Crystal record: SrYLiSe3 (Cmcm)

SrYLiSe3 was modelled from SrYCuSe3 (Cmcm; itself a constructed crystal) by replacing Cu by Li.

The geometry is from HSE06 (420 eV cutoff) under symmetry constraints. Values from r2SCAN, the machine-learned potential PET-MAD-S 1.6 and PBEsol follow a separate relaxation.

Computing times, on virtual CPUs of a shared Intel Xeon server
Method | k-points | One run
HSE06 | 4×4×2 | 2.9 min on 2 CPUs
PBEsol | 7×7×3 | 2.6 min on 1 CPU
r2SCAN | 7×7×3 | 2.5 min on 2 CPUs
PET-MAD-S 1.6 | n/a | under 1 s on 1 CPU
One run is the wall time to compute the 12-atom cell from scratch, at fixed geometry with those k-points, plus any analysis of its bands, orbitals and charges, which differs between methods. Semilocal runs correct the energies, forces and stresses of HSE06 for a coarse k-mesh, and a single run's time leaves them out.

The HSE06 k-mesh is coarse, which can put its gap about 0.05 eV off.

Property | Method and value
Band gap (eV) | HSE06 gives 2.37, r2SCAN gives 1.98, PBEsol gives 1.39
Formation energy (eV/atom) | HSE06 gives −2.014, r2SCAN gives −2.080, PET-MAD-S 1.6 gives −2.080, PBEsol gives −1.818
Volume per atom (Å³) | HSE06 gives 25.05, r2SCAN gives 25.14, PET-MAD-S 1.6 gives 25.16, PBEsol gives 24.13
Harmonic-mean electron mass (m_e) | r2SCAN gives 0.484, PBEsol gives 0.459
Harmonic-mean hole mass (m_e) | r2SCAN gives 0.53, PBEsol gives 0.48
Long-wavelength refractive index | PBEsol gives 2.57

In HSE06 the gap is indirect.

At 0 K, HSE06 finds no imaginary vibration at the zone centre, though PET-MAD-S 1.6 finds almost no stiffness against one strain.

data_SrYLiSe3
_symmetry_space_group_name_H-M 'Cmcm'
_symmetry_Int_Tables_number 63
_cell_length_a 4.152
_cell_length_b 13.557
_cell_length_c 10.681
_cell_angle_alpha 90
_cell_angle_beta 90
_cell_angle_gamma 90
loop_
_atom_site_label
_atom_site_fract_x
_atom_site_fract_y
_atom_site_fract_z
Li1 0 0.4765 0.25
Se1 0 0.0795 0.25
Se2 0 0.364 0.0663
Sr1 0 0.2489 0.75
Y1 0 0 0

Sr has 6 Se at 3.12 to 3.24 Å; Li has 4 Se at 2.49 to 2.50 Å; Y has 6 Se at 2.87 to 2.88 Å.